Relaxed structures: P63cm GdInO3(10-10) on I41/amd HfSiO4(100)

1 cell of GdInO3(10-10) on 2 of HfSiO4(100), with [1-210] along [010]; the film is strained by +3.7% and −3.0% in the plane and +0.1% along its normal. The learned potential PET-MAD placed the film on the substrate, for up to three pairs of terminations. DFT then relaxed up to 6 Å on each side of the interface, with the rest of the substrate held and the rest of the film rigid, and the same atoms of each slab alone.

The interface (24 Gd, 24 Hf, 24 In, 168 O and 24 Si atoms), relaxed in r2SCAN+rVV10:
264
Lattice="0 6.557 0 -11.925 0 0 0 0 56" pbc="T T F"
O -6.214 0.001 7.569
O -0.252 0.001 7.569
O -7.203 3.277 7.57
O -1.241 3.277 7.57
O -8.563 1.182 8.623
O -2.6 1.182 8.623
O -10.816 2.094 8.621
O -4.853 2.094 8.621
Si -5.999 3.277 8.626
Si -0.037 3.277 8.626
O -10.817 4.462 8.62
O -4.854 4.462 8.62
O -8.564 5.371 8.621
O -2.601 5.371 8.621
Si -7.418 6.555 8.626
Si -1.455 6.555 8.626
Hf -8.875 3.277 8.803
Hf -2.912 3.277 8.803
Hf -10.506 6.556 8.803
Hf -4.543 6.556 8.803
O -6.978 3.279 9.975
O -1.015 3.279 9.975
O -6.438 6.555 9.975
O -0.475 6.555 9.975
O -9.338 3.279 10.822
O -3.375 3.279 10.822
O -10.043 6.555 10.823
O -4.08 6.555 10.823
Hf -5.984 0 12.026
Hf -0.022 0 12.026
O -7.882 1.214 12.038
O -1.919 1.214 12.038
O -11.498 2.063 12.039
O -5.535 2.063 12.039
Si -10.425 3.277 12.035
Hf -7.432 3.279 12.026
Si -4.463 3.277 12.035
Hf -1.469 3.279 12.026
O -11.497 4.492 12.039
O -5.534 4.492 12.039
O -7.881 5.342 12.038
O -1.919 5.342 12.038
Si -8.953 6.556 12.034
Si -2.991 6.556 12.034
O -10.021 0 13.25
O -4.058 0 13.25
O -9.358 3.279 13.25
O -3.395 3.279 13.25
O -6.376 0 14.102
O -0.414 0 14.102
O -7.039 3.279 14.102
O -1.077 3.279 14.102
Hf -10.434 0 15.315
Si -7.453 0 15.315
Hf -4.472 0 15.315
Si -1.491 0 15.315
O -8.53 1.213 15.315
O -2.567 1.213 15.315
O -10.848 2.065 15.315
O -4.886 2.065 15.315
Hf -8.944 3.279 15.315
Si -5.963 3.279 15.315
Hf -2.981 3.279 15.315
Si 0 3.279 15.315
O -10.848 4.492 15.315
O -4.886 4.492 15.315
O -8.53 5.344 15.315
O -2.567 5.344 15.315
O -6.376 0 16.528
O -0.414 0 16.528
O -7.039 3.279 16.528
O -1.077 3.279 16.528
O -10.021 0 17.38
O -4.058 0 17.38
O -9.358 3.279 17.38
O -3.395 3.279 17.38
Si -8.944 0 18.593
Hf -5.963 0 18.593
Si -2.981 0 18.593
Hf 0 0 18.593
O -7.867 1.213 18.593
O -1.904 1.213 18.593
O -11.511 2.065 18.593
O -5.549 2.065 18.593
Si -10.434 3.279 18.593
Hf -7.453 3.279 18.593
Si -4.472 3.279 18.593
Hf -1.491 3.279 18.593
O -11.511 4.492 18.593
O -5.549 4.492 18.593
O -7.867 5.344 18.593
O -1.904 5.344 18.593
O -10.021 0 19.807
O -4.058 0 19.807
O -9.358 3.279 19.807
O -3.395 3.279 19.807
O -6.376 0 20.659
O -0.414 0 20.659
O -7.039 3.279 20.659
O -1.077 3.279 20.659
Si -7.478 0.003 21.835
Si -1.515 6.555 21.835
Hf -4.465 0.002 21.878
O -8.543 1.215 21.857
O -2.582 1.209 21.855
O -10.878 2.057 21.892
O -4.916 2.065 21.897
Hf -8.959 3.281 21.886
Si -5.996 3.285 21.904
Hf -2.996 3.277 21.886
Si -0.033 3.274 21.904
O -10.879 4.493 21.897
O -4.916 4.501 21.892
O -8.545 5.349 21.856
O -2.581 5.343 21.857
Hf -10.428 6.556 21.878
O -6.411 0.014 23.063
O -7.089 3.299 23.108
O -1.126 3.26 23.108
O -0.449 6.546 23.063
O -9.41 3.266 23.925
O -3.447 3.293 23.926
O -10.011 0.003 23.973
O -4.048 0.002 23.973
Hf -6.047 0.043 25.032
Hf -0.084 6.518 25.032
O -11.589 2.034 25.115
O -5.657 2.094 25.075
Si -10.521 3.265 25.103
Si -4.558 3.296 25.103
O -11.619 4.467 25.074
O -5.626 4.527 25.113
O -1.973 1.161 25.343
Hf -7.511 3.306 25.294
Hf -1.549 3.255 25.294
O -7.935 5.401 25.341
Si -9.104 0.012 25.353
O -7.959 1.206 25.416
O -1.997 5.356 25.416
Si -3.142 6.55 25.354
O -3.52 3.243 26.328
O -9.482 3.319 26.326
O -4.416 0.036 26.385
O -10.378 6.524 26.386
O -0.961 3.143 27.309
O -6.923 3.425 27.308
In -0.193 1.337 28.305
In -6.155 5.232 28.304
Gd -2.955 3.086 28.437
Gd -8.918 3.484 28.434
O -2.114 0.871 28.54
O -8.077 5.698 28.537
O -10.288 1.777 28.853
O -4.325 4.793 28.854
Gd -9.315 0.135 30.133
O -4.092 2.099 30.09
O -10.057 4.473 30.086
Gd -3.354 6.435 30.136
O -11.79 0.021 30.223
O -8.065 2.29 30.236
O -2.105 4.28 30.241
O -5.829 6.55 30.221
In -6.09 2.053 30.301
In -0.13 4.519 30.3
O -2.191 1.172 31.883
O -8.154 5.403 31.881
In -0.136 1.127 32.011
Gd -3.296 3.235 32.037
O -11.745 3.279 32.029
Gd -9.257 3.336 32.031
O -5.778 3.288 32.034
In -6.099 5.442 32.01
O -9.978 1.092 32.166
O -4.019 5.481 32.165
Gd -8.839 0.008 33.844
O -6.456 0.044 33.845
Gd -2.879 0.014 33.845
O -4.027 1.991 33.845
In -6.087 2.187 33.844
O -8.131 2.392 33.846
O -2.176 4.217 33.844
In -0.124 4.367 33.844
O -9.982 4.538 33.844
O -0.496 6.53 33.843
O -9.986 1.002 35.523
O -4.019 5.527 35.524
In -0.121 1.087 35.671
O -11.728 3.241 35.669
Gd -9.254 3.28 35.671
O -5.762 3.311 35.671
Gd -3.289 3.289 35.671
In -6.082 5.461 35.669
O -2.169 1.215 35.826
O -8.135 5.394 35.828
O -8.136 2.114 37.342
O -2.169 4.495 37.342
Gd -9.254 0.002 37.497
O -5.762 0.032 37.497
Gd -3.29 0.01 37.498
In -6.083 2.183 37.499
In -0.121 4.366 37.495
O -11.726 6.519 37.499
O -4.019 2.25 37.646
O -9.986 4.279 37.644
O -2.176 0.938 39.323
In -0.124 1.088 39.323
O -9.982 1.26 39.324
Gd -8.839 3.287 39.323
O -6.456 3.322 39.324
Gd -2.879 3.292 39.324
O -0.496 3.252 39.323
O -4.027 5.27 39.324
In -6.087 5.465 39.323
O -8.131 5.67 39.325
O -4.019 2.249 41.003
O -9.986 4.28 41.002
In -6.082 2.183 41.149
O -11.728 6.519 41.148
Gd -9.254 0.002 41.151
O -5.762 0.032 41.151
Gd -3.289 0.01 41.151
In -0.121 4.365 41.151
O -8.135 2.115 41.308
O -2.169 4.494 41.306
O -2.169 1.216 42.821
O -8.136 5.393 42.822
In -0.121 1.087 42.975
O -11.726 3.241 42.979
Gd -9.254 3.28 42.976
O -5.762 3.311 42.977
Gd -3.29 3.289 42.978
In -6.083 5.462 42.978
O -9.986 1.001 43.124
O -4.019 5.529 43.125
Gd -8.827 -0.001 44.736
Gd -2.869 0.009 44.733
O -6.457 0.02 44.795
O -4.026 2.007 44.79
In -6.089 2.169 44.761
O -8.131 2.376 44.775
O -2.168 4.186 44.778
In -0.126 4.388 44.76
O -9.988 4.554 44.789
O -0.502 6.537 44.793
O -9.985 1.057 46.364
O -4.021 5.508 46.361
In -0.152 1.165 46.597
O -11.757 3.267 46.572
O -5.793 3.296 46.57
In -6.114 5.395 46.6
O -2.223 1.198 46.714
Gd -9.258 3.278 46.662
Gd -3.294 3.285 46.662
O -8.186 5.364 46.716
Gd -3.396 0.015 48.16
O -8.108 1.888 48.239
In -6.104 1.918 48.243
In -0.141 4.643 48.246
O -2.146 4.675 48.243
Gd -9.357 6.547 48.161
O -11.633 0.158 48.365
O -5.672 6.404 48.367
O -4.108 2.146 48.494
O -10.069 4.416 48.495

The strained slab of P63cm GdInO3(10-10) alone (24 Gd, 24 In and 72 O atoms), relaxed in r2SCAN+rVV10:
120
Lattice="0 6.557 0 -11.925 0 0 0 0 33.6" pbc="T T F"
O -10.194 1.418 6.686
O -4.23 5.161 6.687
O -2.257 1.072 6.774
O -6.65 3.163 6.783
O -0.69 3.417 6.782
O -8.219 5.507 6.771
In -0.268 1.351 6.866
Gd -8.922 3.258 6.915
Gd -2.961 3.321 6.918
In -6.229 5.229 6.865
O -4.155 2.271 8.42
O -10.118 4.307 8.415
Gd -9.398 6.555 8.448
Gd -3.436 0.023 8.451
In -6.231 2.133 8.544
In -0.27 4.447 8.542
O -11.86 0 8.553
O -5.899 0.021 8.552
O -8.311 2.074 8.724
O -2.35 4.502 8.729
O -2.32 1.199 10.205
O -8.283 5.383 10.203
In -0.28 1.111 10.38
O -11.904 3.281 10.357
Gd -9.42 3.283 10.4
O -5.938 3.295 10.361
Gd -3.46 3.295 10.406
In -6.243 5.465 10.38
O -10.153 1.034 10.514
O -4.193 5.546 10.512
Gd -8.999 0.012 12.195
O -6.615 0.048 12.195
Gd -3.039 0.017 12.195
O -4.187 1.995 12.196
In -6.247 2.191 12.195
O -8.29 2.396 12.197
O -2.336 4.221 12.195
In -0.283 4.37 12.194
O -10.141 4.542 12.195
O -0.656 6.534 12.194
O -10.146 1.005 13.873
O -4.179 5.531 13.874
In -0.281 1.09 14.022
O -11.888 3.245 14.019
Gd -9.414 3.284 14.022
O -5.922 3.315 14.022
Gd -3.449 3.293 14.022
In -6.242 5.465 14.02
O -2.329 1.219 14.177
O -8.294 5.398 14.179
O -8.295 2.118 15.693
O -2.329 4.498 15.693
Gd -9.413 0.005 15.847
O -5.921 0.036 15.848
Gd -3.45 0.014 15.849
In -6.242 2.187 15.849
In -0.281 4.37 15.846
O -11.885 6.523 15.85
O -4.179 2.254 15.996
O -10.146 4.283 15.995
O -2.336 0.942 17.674
In -0.283 1.092 17.674
O -10.141 1.264 17.674
Gd -8.999 3.29 17.674
O -6.615 3.326 17.675
Gd -3.039 3.296 17.675
O -0.656 3.256 17.674
O -4.187 5.274 17.675
In -6.247 5.469 17.674
O -8.29 5.674 17.676
O -4.179 2.253 19.354
O -10.146 4.284 19.352
Gd -9.414 0.005 19.501
O -5.922 0.036 19.501
Gd -3.449 0.014 19.502
In -6.242 2.186 19.5
In -0.281 4.369 19.501
O -11.888 6.523 19.499
O -8.294 2.119 19.658
O -2.329 4.498 19.657
O -2.329 1.22 21.172
O -8.295 5.397 21.172
In -0.281 1.091 21.325
O -11.885 3.244 21.329
Gd -9.413 3.284 21.327
O -5.921 3.315 21.327
Gd -3.45 3.292 21.328
In -6.242 5.465 21.329
O -10.146 1.004 21.474
O -4.179 5.533 21.476
Gd -8.987 0.003 23.086
O -6.617 0.024 23.146
Gd -3.028 0.013 23.084
O -4.186 2.011 23.141
In -6.249 2.173 23.111
O -8.29 2.38 23.125
O -2.328 4.19 23.128
In -0.285 4.391 23.111
O -10.147 4.558 23.14
O -0.662 6.541 23.144
O -10.145 1.061 24.715
O -4.181 5.512 24.712
In -0.311 1.169 24.948
O -11.917 3.271 24.923
O -5.953 3.299 24.921
Gd -9.418 3.282 25.013
Gd -3.454 3.289 25.012
In -6.273 5.399 24.951
O -2.383 1.202 25.064
O -8.346 5.368 25.067
Gd -3.556 0.019 26.51
Gd -9.517 6.551 26.512
O -8.267 1.892 26.59
In -6.263 1.922 26.594
In -0.301 4.647 26.596
O -2.305 4.679 26.593
O -11.793 0.162 26.716
O -5.831 6.408 26.718
O -4.268 2.15 26.844
O -10.228 4.42 26.846
